Relaxed surfaces of MoClSc8In23S47 (P1)

Miller indices refer to the conventional cell with roughly a = 14.0 Å, b = 14.0 Å, c = 14.0 Å, alpha = 55.9°, beta = 55.9°, gamma = 55.9°. A slab's termination, or an adsorbate's site, needn't be the most stable one. Unless it was free, the lattice is the bulk crystal's, which may come from another functional.

A (111) slab (1 Cl, 23 In, 1 Mo, 47 S and 8 Sc atoms, net moment 2.2 μB), relaxed in r2SCAN with the first 32 atoms held:
80
Lattice="13.1341 0 0 -6.5607 11.3862 0 0 0 26.0137" pbc="T T F"
S 7.658 5.891 11.358
S 4.609 7.576 11.436
S 4.28 0.21 11.476
S 10.993 0.245 11.49
S 1.244 1.788 11.512
S 7.891 1.913 11.465
S 4.252 3.635 11.463
S 10.845 3.647 11.471
S 0.998 5.915 11.475
S -1.959 7.63 11.463
S 1 9.341 11.465
S 7.46 9.431 11.493
In 6.572 0.035 12.624
In -3.223 5.729 12.637
In 3.283 5.719 12.632
Mo 0.019 0.071 12.714
In 6.655 7.469 13.156
In 9.87 1.945 13.34
In 0.022 7.658 13.349
In 3.277 1.924 13.356
Cl 5.448 9.671 14.296
S 8.591 0.004 14.404
S -0.904 1.744 14.368
S 5.616 1.818 14.415
S 2.257 4.03 14.427
S 8.83 4.035 14.413
S -1.262 5.723 14.436
S 5.306 5.72 14.402
S -4.258 7.513 14.392
S 2.34 7.518 14.428
S -1.035 9.731 14.428
S -4.662 11.366 14.382
S 5.423 2.096 8.426
S 8.605 3.684 8.42
S -0.933 5.649 8.446
S 5.661 5.636 8.421
S -4.391 7.836 8.417
S 2.179 7.809 8.44
S -1.244 9.389 8.428
S -1.064 2.055 8.52
S 2.029 3.7 8.48
S 5.35 9.495 8.506
S -4.29 11.322 8.545
S 2.379 11.339 8.46
In 6.565 0.015 8.832
In 9.821 5.722 8.826
In 3.292 5.715 8.854
In -0.015 0.037 9.502
Sc 3.269 1.885 9.742
Sc 9.885 1.932 9.723
Sc 0.011 7.615 9.718
Sc 6.556 7.651 9.657
In -0.026 3.816 10.088
In 6.555 3.785 10.066
In -3.278 9.535 10.091
In 3.318 9.517 10.086
Sc 0.019 3.858 15.712
Sc 6.58 3.855 15.72
Sc -3.307 9.539 15.697
Sc 3.194 9.553 15.784
In 6.542 0.072 16.226
In -3.273 5.746 16.238
In 3.246 5.766 16.249
In 0.071 0.212 16.32
In 9.815 1.946 17.038
In 6.565 7.589 17.024
In 3.338 2.016 17.102
In -0.036 7.668 17.062
S -1.961 3.897 17.42
S 4.204 7.812 17.433
S -5.311 9.62 17.375
S -2.267 11.224 17.423
S 4.379 11.215 17.387
S 7.459 2.098 17.472
S 0.966 2.204 17.53
S 4.627 4.001 17.469
S 1.019 5.543 17.463
S 7.649 5.498 17.473
S -2.407 7.816 17.454
S 1.286 9.648 17.488
